Relaxed structures from a DFT study of interstitial H in amorphous In-Ga oxide (In:Ga = 1:5)

They can include metastable forms and reference structures, such as a clean host or a free molecule. Learned potentials proposed many of the starting structures, and made any amorphous part.

A periodic cell (Ga60HIn12O108, charge +1), relaxed in r2SCAN:
181
Lattice="13.1346 0 0 0 13.1346 0 0 0 13.1346" pbc="T T T"
O 9.401 1.813 0.189
O 6.754 9.597 0.209
Ga 0.605 6.573 0.451
O 1.063 12.655 0.471
O 11.873 10.714 0.593
Ga 10.505 7.49 0.748
O 9.444 9.032 0.735
Ga 2.35 9.479 0.706
O 7.72 4.556 0.962
O 8.833 11.551 1.031
Ga 3.187 2.127 1.183
Ga 0.075 3.396 1.151
O 4.639 7.254 1.19
O 1.867 7.751 1.236
O 6.918 0.702 1.368
In 6.448 2.907 1.576
O 0.16 5.208 1.613
O 3.507 0.395 1.845
Ga 10.115 2.197 1.803
In 5.573 9.055 1.847
O 1.541 2.517 1.934
O 4.402 3.279 1.902
Ga 5.218 12.807 1.86
Ga 2 12.431 2.004
O 11.806 2.745 2.089
O 10.058 6.252 2.08
O 11.744 8.134 2.224
O 2.359 10.589 2.204
Ga 8.301 12.85 2.195
Ga 11.832 9.984 2.31
Ga 8.661 10.117 2.268
Ga 8.69 5.106 2.422
O 5.446 11.058 2.435
Ga 3.245 7.187 2.545
O 9.632 0.751 2.921
O 2.751 5.454 2.904
O 7.503 8.792 2.881
O 9.452 3.537 2.954
O 10.26 10.4 3.219
O 1.333 0.051 3.528
Ga 3.925 4.118 3.525
Ga 10.991 7.086 3.526
O 4.406 8.376 3.452
O 13.049 10.518 3.468
O 7.911 11.579 3.524
In 0.829 5.29 3.635
O 5.608 0.161 3.693
Ga 1.373 1.956 3.738
O 6.625 3.074 3.657
Ga 1.542 9.807 3.709
O 7.745 5.892 3.788
O 1.823 7.984 3.903
Ga 6.16 11.557 4.137
In 11.162 3.766 4.17
O 2.987 2.732 4.346
O 0.204 3.347 4.299
O 11.975 5.742 4.28
Ga 7.979 7.702 4.318
O 4.936 5.2 4.529
Ga 6.629 4.667 4.649
O 9.789 7.873 4.626
Ga 9.832 0.766 4.803
Ga 10.25 10.654 5.035
In 6.259 1.482 5.144
O 11.248 1.871 5.105
Ga 4.972 8.635 5.171
O 5.099 10.499 5.307
O 1.852 10.632 5.342
Ga 1.531 12.533 5.306
O 8.327 1.621 5.476
O 1.293 5.841 5.603
O 6.638 7.924 5.565
O 1.206 1.336 5.654
Ga 2.082 7.503 5.683
O 9.851 12.329 5.71
O 9.77 4.421 5.78
O 11.587 9.633 5.887
O 3.297 13.091 5.91
Ga 3.101 1.938 6.076
Ga 12.818 2.314 6.088
O 6.421 12.532 6.115
O 3.813 7.689 6.216
O 8.92 9.882 6.152
O 13.062 12.032 6.214
O 4.856 2.409 6.381
O 7.134 4.174 6.394
Ga 0.2 10.122 6.401
Ga 8.691 3.113 6.487
Ga 4.631 11.947 6.46
Ga 12.864 5.686 6.564
Ga 10.314 8.442 6.643
O 12.253 3.933 6.824
O 11.469 6.812 6.904
O 1.093 8.472 6.865
O 8.966 7.145 6.987
In 8.17 11.659 7.017
Ga 10.022 5.656 7.13
O 2.186 2.862 7.543
O 3.804 5.202 7.469
In 7.198 7.852 7.633
In 5.525 4 7.745
O 12.534 1.487 7.775
Ga 12.809 12.802 7.833
O 9.457 2.331 7.972
Ga 4.257 7.004 7.953
O 6.654 1.864 8.243
Ga 2.298 4.592 8.244
O 0.717 5.626 8.155
O 5.357 8.606 8.155
O 4.375 11.433 8.196
O 0.118 10.145 8.334
O 10.34 9.223 8.53
O 5.941 6.105 8.575
O 1.356 12.882 8.568
In 11.383 3 8.671
Ga 1.461 8.775 8.743
O 3.601 0.78 8.811
Ga 1.907 1.533 8.81
O 10.088 4.817 8.765
O 7.329 10.439 8.775
O 8.527 12.723 8.787
H 0.143 5.318 8.894
O 11.472 12.135 8.904
Ga 8.248 1.398 8.995
O 2.787 7.378 8.96
Ga 5.491 10.199 9.023
Ga 11.689 10.303 9.222
Ga 5.176 1.537 9.287
Ga 2.856 11.999 9.289
O 8.081 7.371 9.528
O 2.49 10.122 9.644
O 4.979 3.344 9.731
Ga 9.556 8.322 9.936
O 12.372 4.395 10.088
O 2.218 4.749 10.075
Ga 6.705 6.402 10.247
O 0.661 7.802 10.188
Ga 8.237 11.434 10.165
O 1.101 2.21 10.267
Ga 10.797 5.32 10.385
O 11.013 1.737 10.464
O 10.878 7.138 10.5
Ga 11.213 13.043 10.506
Ga 2.12 6.574 10.624
O 5.465 0.61 10.811
O 8.257 1.732 10.819
O 4.957 10.264 10.764
O 11.696 9.816 11.021
Ga 0.807 3.98 11.098
O 7.155 4.817 11.086
O 9.814 12.037 11.105
O 2.653 12.524 11.086
Ga 12.355 8.098 11.223
O 8.798 9.477 11.202
Ga 3.208 9.592 11.281
Ga 5.497 3.858 11.447
O 12.706 12.653 11.501
Ga 9.763 2.426 11.646
O 3.252 7.726 11.596
O 7.213 11.82 11.621
O 9.899 4.31 11.725
O 6.298 7.448 11.732
Ga 4.031 0.257 11.888
In 1.099 0.957 11.956
O 4.442 5.187 12.012
O 1.095 5.727 12.046
In 7.045 0.713 12.246
O 1.333 9.917 12.371
Ga 5.754 10.826 12.353
O 3.072 1.71 12.545
Ga 8.353 5.123 12.453
Ga 4.647 6.886 12.534
Ga 7.851 8.39 12.475
O 0.277 2.913 12.561
In 10.062 10.683 12.635
O 6.066 2.59 12.681
O 8.949 6.855 12.686
Ga 0.145 11.308 12.661
O 12.14 7.376 12.911
O 3.978 9.859 13.068
O 5.113 12.452 13.094

A periodic cell (Ga60HIn12O108, charge +1), relaxed in HSE06:
181
Lattice="13.1346 0 0 0 13.1346 0 0 0 13.1346" pbc="T T T"
O 9.415 1.824 0.165
O 6.654 9.551 0.181
Ga 0.583 6.525 0.452
O 1.034 12.619 0.459
Ga 2.165 9.458 0.571
O 11.63 10.899 0.643
Ga 10.478 7.507 0.743
O 9.374 9.029 0.752
O 7.736 4.542 0.958
O 8.694 11.532 1.05
Ga 0.081 3.353 1.149
Ga 3.186 2.097 1.197
O 4.608 7.323 1.183
O 1.847 7.713 1.197
O 6.889 0.701 1.374
In 6.434 2.92 1.575
O 0.17 5.158 1.611
O 3.497 0.347 1.813
Ga 10.12 2.178 1.789
O 1.548 2.493 1.941
O 4.397 3.239 1.932
In 5.577 9.048 1.899
Ga 5.207 12.782 1.853
Ga 1.981 12.387 1.985
O 11.817 2.687 2.072
O 10.045 6.269 2.077
O 2.321 10.54 2.122
O 11.679 8.197 2.217
Ga 8.251 12.848 2.226
Ga 11.751 10.043 2.287
Ga 8.633 10.117 2.305
Ga 8.702 5.102 2.413
O 5.42 11.042 2.448
Ga 3.21 7.221 2.53
O 9.596 0.752 2.913
O 9.492 3.544 2.928
O 2.741 5.479 2.916
O 7.482 8.793 2.905
O 10.214 10.436 3.246
O 13.028 10.573 3.373
O 1.36 0.044 3.519
Ga 3.896 4.126 3.518
Ga 10.98 7.108 3.511
O 4.413 8.35 3.478
O 6.664 3.067 3.642
In 0.822 5.286 3.633
Ga 1.492 9.82 3.646
O 7.872 11.588 3.558
O 5.584 0.152 3.691
Ga 1.368 1.949 3.741
O 7.745 5.88 3.776
O 1.813 8.012 3.885
In 11.177 3.781 4.149
Ga 6.125 11.555 4.149
O 11.971 5.75 4.218
O 0.199 3.351 4.286
Ga 7.984 7.682 4.318
O 2.972 2.74 4.354
O 4.938 5.175 4.513
Ga 6.625 4.657 4.631
O 9.784 7.889 4.617
Ga 9.827 0.788 4.79
In 6.264 1.482 5.111
O 11.237 1.895 5.092
Ga 10.264 10.67 5.056
Ga 4.986 8.625 5.188
O 5.097 10.495 5.331
O 1.81 10.628 5.285
Ga 1.527 12.529 5.292
O 8.323 1.633 5.484
O 1.195 1.341 5.644
O 1.287 5.88 5.586
O 6.652 7.906 5.57
Ga 2.084 7.538 5.663
O 9.856 12.356 5.696
O 9.797 4.439 5.77
O 11.606 9.647 5.89
O 3.282 13.086 5.923
Ga 3.11 1.932 6.066
Ga 12.805 2.316 6.082
O 6.408 12.544 6.12
O 3.813 7.685 6.222
O 8.952 9.916 6.177
O 13.089 12.035 6.243
O 4.873 2.397 6.351
O 7.135 4.191 6.379
Ga 0.215 10.128 6.418
Ga 8.698 3.147 6.455
Ga 4.628 11.959 6.473
Ga 12.907 5.692 6.595
Ga 10.323 8.469 6.667
O 12.277 3.945 6.822
O 11.512 6.825 6.874
O 1.124 8.496 6.875
O 9.008 7.137 6.973
In 8.183 11.705 6.983
Ga 10.085 5.664 7.12
O 3.846 5.185 7.5
O 2.232 2.837 7.56
In 7.215 7.723 7.622
In 5.55 3.962 7.747
O 12.513 1.5 7.767
Ga 12.831 12.828 7.846
O 9.447 2.427 7.973
Ga 4.266 6.998 7.95
O 5.42 8.583 8.133
O 0.758 5.587 8.178
O 4.377 11.403 8.199
O 6.636 1.937 8.282
Ga 2.343 4.562 8.267
O 0.137 10.14 8.359
O 10.357 9.209 8.537
O 5.975 6.09 8.587
O 1.382 12.882 8.576
In 11.394 3.033 8.671
O 7.372 10.547 8.743
O 8.534 12.822 8.727
O 3.647 0.758 8.816
Ga 1.966 1.516 8.835
O 10.177 4.876 8.776
Ga 1.464 8.771 8.762
H 0.181 5.26 8.905
Ga 5.572 10.199 8.947
O 11.499 12.141 8.904
Ga 8.255 1.484 8.986
O 2.798 7.382 8.954
Ga 11.689 10.306 9.219
Ga 5.181 1.551 9.341
Ga 2.866 11.978 9.309
O 8.132 7.374 9.529
O 2.54 10.089 9.683
O 4.97 3.357 9.764
Ga 9.62 8.322 9.992
O 12.415 4.385 10.092
O 2.255 4.736 10.091
Ga 8.235 11.561 10.097
Ga 6.776 6.389 10.245
O 0.69 7.835 10.234
O 1.15 2.193 10.278
O 10.998 1.752 10.431
Ga 10.885 5.389 10.402
Ga 11.204 13.061 10.489
Ga 2.096 6.555 10.612
O 10.968 7.194 10.566
O 5.139 10.162 10.718
O 5.479 0.606 10.848
O 8.267 1.758 10.815
O 11.604 9.855 11.011
Ga 0.835 3.957 11.109
O 7.168 4.8 11.093
Ga 3.458 9.417 11.133
O 9.798 12.052 11.062
O 2.658 12.549 11.073
O 8.764 9.44 11.233
Ga 12.484 8.281 11.38
Ga 5.518 3.843 11.474
O 3.358 7.601 11.53
O 12.665 12.698 11.521
Ga 9.78 2.457 11.63
O 7.266 11.866 11.614
O 9.927 4.333 11.702
O 6.309 7.372 11.747
Ga 4.038 0.228 11.913
In 1.114 0.926 11.953
O 1.097 5.705 12.04
In 7.079 0.748 12.257
O 4.483 5.052 12.264
Ga 5.832 10.854 12.303
Ga 8.379 5.111 12.452
Ga 7.826 8.363 12.488
O 0.789 9.732 12.528
O 3.081 1.674 12.566
O 0.306 2.882 12.562
Ga 4.684 6.788 12.577
In 9.893 10.714 12.628
O 6.103 2.576 12.696
O 8.939 6.844 12.7
Ga 13.087 11.35 12.732
O 12.127 7.345 12.945
O 3.718 9.929 12.88
O 5.119 12.394 13.089

A periodic cell (Ga60HIn12O108, charge +1), relaxed in r2SCAN:
181
Lattice="13.1346 0 0 0 13.1346 0 0 0 13.1346" pbc="T T T"
O 9.407 1.801 0.213
O 6.713 9.623 0.165
Ga 0.595 6.576 0.392
O 1.079 12.694 0.471
Ga 10.502 7.549 0.714
O 9.414 9.071 0.7
Ga 2.299 9.481 0.709
O 11.891 10.783 0.687
O 7.696 4.589 0.945
O 8.81 11.577 1.031
O 4.613 7.188 1.12
Ga 3.191 2.151 1.211
Ga 0.098 3.418 1.163
O 1.853 7.74 1.215
O 6.91 0.702 1.359
In 6.456 2.917 1.592
O 0.201 5.232 1.586
Ga 10.143 2.179 1.821
In 5.516 9.048 1.775
Ga 5.212 12.806 1.847
O 3.513 0.416 1.861
O 4.411 3.316 1.909
O 1.552 2.537 1.964
O 10.004 6.3 1.999
Ga 1.994 12.479 2.013
O 11.836 2.727 2.086
O 11.693 8.189 2.193
Ga 8.629 10.122 2.246
O 2.244 10.609 2.192
Ga 8.29 12.858 2.221
Ga 8.707 5.1 2.388
Ga 11.807 10.024 2.403
O 5.375 11.046 2.414
Ga 3.222 7.167 2.524
O 7.446 8.784 2.783
O 9.635 0.743 2.945
O 9.474 3.543 2.936
O 2.704 5.463 2.96
O 10.198 10.44 3.247
O 4.407 8.354 3.401
O 1.302 0.087 3.531
Ga 3.903 4.145 3.542
Ga 10.905 7.138 3.474
O 7.86 11.558 3.51
O 5.619 0.158 3.675
O 6.678 3.046 3.662
In 0.751 5.385 3.688
Ga 1.559 9.804 3.741
O 12.982 10.354 3.693
Ga 1.356 2.008 3.767
O 7.776 5.862 3.775
O 1.841 7.977 3.908
Ga 6.11 11.536 4.105
In 11.165 3.785 4.184
O 11.872 5.774 4.158
Ga 7.935 7.689 4.214
O 0.187 3.397 4.332
O 2.999 2.743 4.358
O 4.979 5.207 4.496
O 9.711 8.023 4.507
Ga 6.66 4.645 4.647
Ga 9.877 0.709 4.826
In 6.275 1.475 5.147
O 11.248 1.878 5.139
Ga 4.985 8.615 5.13
Ga 10.021 10.458 5.089
O 5.092 10.493 5.298
O 1.89 10.695 5.334
Ga 1.534 12.583 5.306
O 8.359 1.554 5.525
O 6.662 7.934 5.513
O 1.212 1.381 5.668
O 1.243 5.871 5.667
Ga 2.08 7.499 5.705
O 9.817 12.242 5.691
O 9.817 4.398 5.821
O 3.295 13.122 5.909
O 11.48 9.635 5.975
Ga 3.13 1.966 6.087
Ga 12.815 2.331 6.134
O 6.349 12.591 6.132
O 3.82 7.714 6.197
O 13.043 12.083 6.178
O 8.616 9.97 6.276
Ga 0.153 10.189 6.291
O 4.89 2.418 6.39
O 7.175 4.136 6.379
Ga 8.729 3.076 6.502
Ga 4.594 11.938 6.453
O 1.056 8.547 6.801
Ga 10.674 8.303 6.927
O 12.333 3.934 6.953
Ga 13.123 5.621 7.005
O 9.157 7.228 6.991
In 8.123 11.87 7.023
O 11.636 6.702 7.052
Ga 10.084 5.631 7.16
O 3.827 5.203 7.416
In 7.519 8.45 7.439
O 2.262 2.855 7.583
In 5.56 4.035 7.73
O 12.543 1.465 7.802
Ga 12.817 12.781 7.841
Ga 4.351 7.015 7.917
O 9.502 2.331 8.002
O 5.515 8.584 8.084
O 6.703 1.832 8.241
O 4.353 11.392 8.182
O 0.105 10.242 8.261
Ga 2.439 4.548 8.37
O 0.974 5.616 8.496
Ga 1.485 8.9 8.648
O 10.426 9.224 8.613
O 1.371 12.881 8.558
In 11.431 2.997 8.736
O 5.823 6.008 8.682
O 3.626 0.752 8.818
Ga 1.92 1.518 8.807
O 10.083 4.828 8.811
O 7.309 10.483 8.774
O 2.854 7.537 8.877
O 11.471 12.162 8.939
O 8.554 12.753 8.851
Ga 8.29 1.436 9.047
Ga 5.466 10.152 9.007
Ga 5.212 1.504 9.253
Ga 11.752 10.357 9.283
Ga 2.876 12.027 9.304
O 8.055 7.529 9.39
O 5.019 3.313 9.715
O 2.449 10.19 9.665
Ga 9.562 8.31 9.985
Ga 6.751 6.505 10.139
O 0.621 7.964 10.078
O 12.301 4.266 10.231
Ga 8.254 11.414 10.187
O 1.143 2.247 10.255
O 2.494 4.732 10.27
Ga 1.949 6.618 10.345
Ga 10.834 5.321 10.417
O 10.987 1.737 10.507
O 10.899 7.148 10.515
Ga 11.208 13.062 10.543
O 4.917 10.23 10.748
O 5.487 0.658 10.834
O 8.243 1.816 10.856
Ga 0.82 4.023 11.07
O 7.177 4.914 11.065
O 11.718 9.871 11.077
O 2.654 12.585 11.094
Ga 12.375 8.136 11.217
O 8.799 9.526 11.186
O 9.804 12.07 11.155
H 3.65 4.939 11.329
Ga 3.159 9.55 11.263
Ga 5.684 3.796 11.358
O 3.171 7.668 11.497
O 12.713 12.681 11.522
O 7.186 11.834 11.599
Ga 9.772 2.468 11.691
O 6.265 7.453 11.687
O 9.893 4.345 11.778
Ga 4.04 0.307 11.891
O 4.45 5.119 11.929
O 0.967 5.832 11.891
In 1.12 0.997 11.957
In 7.083 0.713 12.259
Ga 5.725 10.849 12.307
Ga 4.593 6.957 12.444
O 1.303 9.931 12.37
Ga 8.358 5.178 12.455
Ga 7.829 8.438 12.454
O 3.101 1.755 12.568
O 0.379 2.957 12.578
O 8.936 6.919 12.606
O 6.122 2.617 12.687
In 10.096 10.727 12.676
Ga 0.142 11.343 12.692
O 12.143 7.442 12.904
O 3.943 9.78 13.064
O 5.077 12.439 13.087

A periodic cell (Ga60HIn12O108, charge +1), relaxed in HSE06:
181
Lattice="13.1346 0 0 0 13.1346 0 0 0 13.1346" pbc="T T T"
O 6.612 9.579 0.131
O 9.41 1.819 0.19
Ga 0.581 6.515 0.404
O 1.052 12.643 0.468
Ga 2.134 9.452 0.584
Ga 10.478 7.563 0.694
O 9.353 9.071 0.705
O 11.657 10.95 0.731
O 7.705 4.587 0.925
O 8.68 11.561 1.049
O 4.599 7.236 1.113
Ga 3.182 2.117 1.232
Ga 0.095 3.372 1.17
O 1.839 7.702 1.19
O 6.88 0.71 1.353
In 6.441 2.933 1.581
O 0.206 5.177 1.601
O 3.496 0.369 1.841
Ga 10.136 2.163 1.809
In 5.518 9.039 1.817
Ga 5.199 12.788 1.835
O 4.399 3.29 1.921
O 1.55 2.511 1.978
O 10.001 6.303 1.978
Ga 1.978 12.425 2.005
O 11.834 2.672 2.078
O 2.221 10.555 2.123
O 11.634 8.244 2.177
Ga 8.235 12.86 2.245
Ga 8.595 10.123 2.28
Ga 8.712 5.099 2.365
Ga 11.719 10.075 2.378
O 5.351 11.033 2.414
Ga 3.189 7.195 2.517
O 7.421 8.782 2.79
O 9.596 0.742 2.938
O 9.499 3.553 2.909
O 2.697 5.483 2.971
O 10.143 10.451 3.283
Ga 10.899 7.146 3.445
O 4.412 8.327 3.421
O 1.324 0.073 3.527
Ga 3.88 4.146 3.536
O 7.817 11.568 3.535
O 6.699 3.031 3.637
O 12.957 10.449 3.576
O 5.599 0.152 3.669
In 0.75 5.368 3.695
O 7.764 5.849 3.747
Ga 1.491 9.812 3.683
Ga 1.347 1.994 3.776
O 1.823 8.005 3.903
O 11.872 5.778 4.111
Ga 6.071 11.534 4.108
In 11.167 3.793 4.163
Ga 7.933 7.668 4.202
O 0.175 3.395 4.324
O 2.979 2.749 4.366
O 4.982 5.176 4.481
O 9.698 8.008 4.477
Ga 6.659 4.626 4.622
Ga 9.871 0.719 4.816
In 6.279 1.471 5.125
O 11.233 1.896 5.131
Ga 4.997 8.607 5.146
Ga 10.041 10.459 5.121
O 5.074 10.494 5.307
O 1.832 10.679 5.291
Ga 1.517 12.573 5.298
O 8.356 1.562 5.526
O 6.684 7.945 5.51
O 1.192 1.381 5.663
O 1.245 5.902 5.654
Ga 2.087 7.528 5.695
O 9.817 12.255 5.683
O 9.848 4.411 5.824
O 3.271 13.112 5.921
O 11.518 9.627 5.976
Ga 3.132 1.959 6.083
Ga 12.799 2.339 6.135
O 6.337 12.596 6.137
O 3.829 7.702 6.203
O 13.063 12.076 6.227
O 8.638 9.983 6.294
O 4.9 2.404 6.363
O 7.178 4.133 6.351
Ga 0.186 10.19 6.355
Ga 8.742 3.097 6.479
Ga 4.586 11.948 6.46
O 1.101 8.559 6.838
O 12.37 3.947 6.968
Ga 0.032 5.627 7.019
O 9.217 7.234 6.985
Ga 10.731 8.308 6.971
In 8.125 11.889 6.995
O 11.688 6.711 7.051
Ga 10.14 5.638 7.162
O 3.862 5.186 7.443
In 7.582 8.431 7.429
O 2.294 2.831 7.601
In 5.587 4.017 7.72
O 12.512 1.486 7.799
Ga 4.379 7.004 7.917
Ga 12.83 12.823 7.862
O 9.496 2.41 8.008
O 5.576 8.578 8.048
O 4.349 11.37 8.181
O 6.699 1.873 8.255
O 0.127 10.215 8.314
Ga 2.476 4.525 8.388
O 1.038 5.634 8.495
O 10.435 9.234 8.62
O 1.387 12.885 8.575
In 11.441 3.039 8.749
O 5.87 6.006 8.662
Ga 1.502 8.874 8.695
O 7.349 10.537 8.738
O 3.665 0.727 8.822
Ga 1.976 1.506 8.84
O 10.172 4.886 8.831
O 8.55 12.809 8.804
O 2.904 7.545 8.909
Ga 5.534 10.16 8.933
Ga 8.3 1.487 9.033
O 11.497 12.175 8.95
Ga 5.227 1.509 9.275
Ga 11.748 10.369 9.292
Ga 2.878 12.008 9.323
O 8.117 7.549 9.401
O 5.031 3.317 9.713
O 2.494 10.162 9.716
Ga 9.635 8.317 10.045
Ga 6.812 6.5 10.11
O 0.666 7.969 10.149
Ga 8.254 11.483 10.136
O 12.343 4.269 10.247
O 1.177 2.22 10.277
O 2.511 4.7 10.278
Ga 1.95 6.574 10.349
Ga 10.933 5.405 10.438
O 10.97 1.756 10.483
Ga 11.194 13.085 10.538
O 10.998 7.219 10.582
O 5.084 10.147 10.702
O 8.249 1.844 10.845
O 5.494 0.673 10.861
Ga 0.845 3.988 11.097
O 7.202 4.907 11.051
Ga 3.401 9.388 11.119
O 11.621 9.921 11.077
O 9.781 12.093 11.122
O 2.659 12.609 11.085
O 8.763 9.524 11.199
Ga 5.719 3.791 11.344
H 3.669 4.898 11.371
Ga 12.545 8.357 11.409
O 3.251 7.568 11.472
O 7.222 11.879 11.588
O 12.667 12.723 11.555
Ga 9.783 2.507 11.674
O 6.284 7.396 11.681
O 9.926 4.375 11.758
Ga 4.044 0.297 11.906
O 1.019 5.78 11.922
In 1.125 0.962 11.965
O 4.461 5.052 11.976
In 7.108 0.754 12.258
Ga 5.785 10.883 12.263
Ga 8.386 5.18 12.438
Ga 7.802 8.426 12.448
Ga 4.639 6.877 12.465
O 0.773 9.747 12.525
O 3.097 1.723 12.594
O 0.387 2.913 12.59
O 8.93 6.925 12.602
O 6.146 2.628 12.686
In 9.936 10.762 12.671
Ga 13.087 11.38 12.768
O 12.14 7.389 12.934
O 3.704 9.859 12.89
O 5.076 12.403 13.077

A periodic cell (Ga60HIn12O108, charge +1), relaxed in r2SCAN:
181
Lattice="13.1346 0 0 0 13.1346 0 0 0 13.1346" pbc="T T T"
O 6.618 9.59 0.134
O 9.393 1.801 0.187
Ga 0.568 6.482 0.386
O 1.04 12.607 0.453
Ga 2.117 9.417 0.578
Ga 10.467 7.544 0.676
O 9.336 9.053 0.702
O 11.65 10.937 0.713
O 7.687 4.585 0.917
O 8.649 11.556 1.041
O 4.571 7.213 1.099
Ga 3.17 2.116 1.217
Ga 0.067 3.358 1.19
O 1.813 7.668 1.183
O 6.877 0.706 1.368
In 6.431 2.923 1.573
O 0.179 5.166 1.602
O 3.475 0.36 1.82
Ga 10.108 2.154 1.813
In 5.455 9.042 1.775
Ga 5.189 12.796 1.833
O 4.385 3.28 1.919
O 1.53 2.489 1.968
O 10.004 6.284 1.971
Ga 1.97 12.395 1.992
O 11.808 2.67 2.117
O 2.196 10.518 2.12
O 11.639 8.23 2.153
Ga 8.564 10.104 2.263
Ga 8.228 12.849 2.258
Ga 8.7 5.093 2.358
Ga 11.71 10.067 2.362
O 5.324 11.034 2.404
Ga 3.185 7.154 2.491
O 7.371 8.78 2.783
O 9.605 0.721 2.939
O 9.46 3.536 2.92
O 2.681 5.451 2.965
O 10.127 10.461 3.247
Ga 10.889 7.152 3.436
O 4.348 8.339 3.408
O 1.31 0.049 3.512
Ga 3.88 4.129 3.54
O 7.805 11.556 3.548
O 6.677 3.03 3.642
O 12.933 10.428 3.59
O 5.567 0.146 3.672
In 0.741 5.402 3.717
O 7.765 5.849 3.748
Ga 1.464 9.765 3.677
Ga 1.34 1.978 3.769
O 1.755 7.94 3.905
In 11.165 3.786 4.148
O 11.86 5.795 4.142
Ga 6.051 11.522 4.099
Ga 7.908 7.673 4.19
O 0.18 3.396 4.338
O 2.98 2.722 4.357
O 9.677 8.045 4.442
O 4.97 5.197 4.467
Ga 6.649 4.632 4.62
Ga 9.887 0.69 4.818
In 6.269 1.466 5.126
O 11.232 1.888 5.149
Ga 4.977 8.596 5.122
Ga 10.018 10.411 5.088
O 5.066 10.479 5.307
O 1.827 10.641 5.285
Ga 1.509 12.544 5.279
O 8.359 1.528 5.521
O 6.654 7.911 5.505
O 1.186 1.357 5.653
O 1.259 5.861 5.715
Ga 2.07 7.511 5.705
O 9.838 12.219 5.676
O 9.851 4.404 5.812
O 3.258 13.086 5.913
O 11.505 9.599 5.962
Ga 3.126 1.929 6.073
Ga 12.81 2.347 6.133
O 6.321 12.599 6.142
O 3.811 7.708 6.199
O 13.048 12.061 6.204
O 7.186 4.121 6.34
O 8.608 9.962 6.263
Ga 0.166 10.171 6.338
O 4.882 2.4 6.371
Ga 8.748 3.077 6.454
Ga 4.579 11.934 6.46
O 1.065 8.532 6.847
O 9.21 7.223 6.947
O 12.362 3.949 6.983
Ga 10.727 8.297 6.985
In 8.126 11.881 6.972
Ga 0.03 5.623 7.075
O 11.685 6.701 7.114
Ga 10.123 5.624 7.164
O 3.879 5.186 7.391
In 7.565 8.418 7.422
O 2.26 2.826 7.573
In 5.611 4.001 7.737
O 12.553 1.487 7.811
Ga 12.815 12.805 7.843
Ga 4.38 7.005 7.905
O 9.499 2.376 7.985
O 5.553 8.574 8.051
O 6.685 1.895 8.246
O 4.336 11.367 8.186
Ga 2.497 4.515 8.31
O 0.113 10.227 8.308
O 1.042 5.572 8.57
O 5.867 6.002 8.649
O 10.404 9.246 8.613
O 1.357 12.871 8.598
In 11.419 3.026 8.742
Ga 1.491 8.888 8.693
O 7.344 10.515 8.724
O 3.629 0.736 8.807
Ga 1.924 1.507 8.823
O 10.118 4.869 8.835
O 8.528 12.806 8.794
O 2.885 7.529 8.888
Ga 5.524 10.158 8.936
O 11.457 12.177 8.916
Ga 8.284 1.485 9.024
Ga 5.201 1.512 9.267
Ga 11.727 10.375 9.285
Ga 2.871 12.01 9.327
O 8.106 7.526 9.385
O 4.988 3.312 9.718
O 2.485 10.156 9.729
Ga 9.609 8.314 10.039
Ga 6.795 6.483 10.117
O 0.636 7.96 10.125
Ga 8.251 11.471 10.119
O 12.306 4.281 10.236
O 2.571 4.692 10.249
O 1.174 2.254 10.283
Ga 1.941 6.595 10.342
Ga 10.885 5.412 10.435
O 10.992 1.758 10.491
Ga 11.187 13.081 10.518
O 10.987 7.227 10.561
O 5.077 10.151 10.708
O 5.497 0.631 10.825
O 8.259 1.838 10.835
H 3.364 4.693 10.909
O 7.208 4.875 11.019
Ga 0.759 3.96 11.126
Ga 3.404 9.38 11.137
O 11.613 9.932 11.076
O 9.775 12.096 11.108
O 2.654 12.6 11.093
O 8.74 9.522 11.188
Ga 5.657 3.824 11.377
Ga 12.537 8.362 11.406
O 3.217 7.563 11.482
O 12.674 12.695 11.511
O 7.237 11.868 11.586
Ga 9.783 2.501 11.674
O 6.265 7.393 11.677
O 9.928 4.37 11.775
Ga 4.049 0.305 11.895
O 1.02 5.731 11.89
In 1.119 0.94 11.962
O 4.424 5.023 11.965
In 7.113 0.747 12.255
Ga 5.794 10.892 12.261
Ga 8.362 5.166 12.424
Ga 4.61 6.765 12.45
Ga 7.775 8.407 12.439
O 0.762 9.706 12.501
O 3.084 1.735 12.571
O 0.31 2.877 12.601
O 8.927 6.913 12.579
O 6.127 2.599 12.674
In 9.912 10.757 12.663
Ga 13.076 11.35 12.734
O 12.13 7.349 12.906
O 3.702 9.856 12.917
O 5.085 12.416 13.07
